Relaxed point defects in ZrTeO5 (C2/c)

Each is one defect in a periodic cell, named by the atoms that it adds and removes. Nearby atoms may have rearranged, and its site needn't be the most stable one. Unless it was free, the lattice is the bulk crystal's, which may come from another functional.

One O vacancy (O59Te12Zr12), relaxed in r2SCAN:
83
Lattice="-7.4404 -3.1116 6.6569 -8.5469 6.2233 0.0002 7.4404 -15.5582 -6.6569" pbc="T T T"
Te 3.175 -12.437 -6.645
O 4.848 -12.545 -5.846
O 0.556 -9.469 -5.807
O -1.917 -8.653 -5.074
O 2.409 -11.791 -4.956
Zr 2.382 -9.548 -5.003
Zr -1.896 -6.448 -4.995
O -0.013 -12.615 -4.173
O -0.056 -6.403 -4.168
O 4.303 -15.699 -4.114
O 4.197 -9.467 -4.133
O -2.427 -4.947 -3.561
O 1.876 -14.311 -3.526
O -2.505 -11.35 -3.518
O 1.796 -8.124 -3.503
Te 1.614 -12.43 -3.3
Te -2.553 -9.346 -3.271
O 1.257 -10.543 -3.062
O -2.882 -7.339 -3.138
O -5.313 -5.972 -2.432
Zr 0.805 -15.334 -1.666
O 0.781 -13.083 -1.672
Zr -3.482 -12.224 -1.676
O 0.785 -6.872 -1.673
Zr -3.422 -6.004 -1.693
O -3.457 -3.729 -1.652
O -3.546 -10.019 -1.627
Zr 0.986 -9.082 -1.58
O -1.669 -12.32 -0.811
O -5.95 -9.175 -0.791
O -1.626 -6.096 -0.8
O -5.866 -2.955 -0.803
O 0.24 -16.783 -0.271
O 0.172 -10.547 -0.312
O -4.077 -13.667 -0.213
O -4.058 -7.447 -0.239
O 0.258 -4.355 -0.232
O -4.005 -1.241 -0.204
Te 0.007 -18.658 -0.009
Te 0.002 -12.445 -0.009
Te -4.274 -9.334 0
Te -4.168 -3.116 0.044
Te -8.495 0.002 0.022
O -8.726 -8.098 0.234
O -8.715 -1.909 0.175
O -8.737 4.345 0.237
O -4.496 -11.207 0.293
O -4.47 -4.965 0.261
O -4.443 1.232 0.255
O -2.591 -9.454 0.815
O -6.875 -6.306 0.809
O -2.526 -3.29 0.835
O -6.823 -0.175 0.836
O -5.036 -8.695 1.681
Zr -5.054 -6.443 1.663
O -9.32 -5.559 1.656
Zr -9.341 -3.335 1.664
O -4.999 -2.482 1.677
Zr -4.966 -0.215 1.719
O -9.292 0.612 1.684
Zr -9.292 2.88 1.727
O -3.229 -6.39 2.48
O -7.489 -3.236 2.454
O -5.64 -5 3.109
O -9.913 -1.9 3.109
Te -5.847 -9.329 3.329
Te -10.116 -6.198 3.328
Te -5.845 -3.114 3.325
Te -10.121 -0.02 3.335
O -6.074 -7.45 3.548
O -10.343 -4.319 3.533
O -6.024 -1.222 3.542
O -10.343 1.838 3.571
O -8.46 -6.033 4.172
O -12.749 -2.981 4.194
O -8.457 0.114 4.164
O -12.747 3.229 4.181
Zr -6.644 -5.991 5.009
O -6.64 -3.742 4.986
Zr -10.905 -2.877 5
O -10.93 -0.643 4.995
O -9.081 -2.975 5.772
O -13.368 0.133 5.848
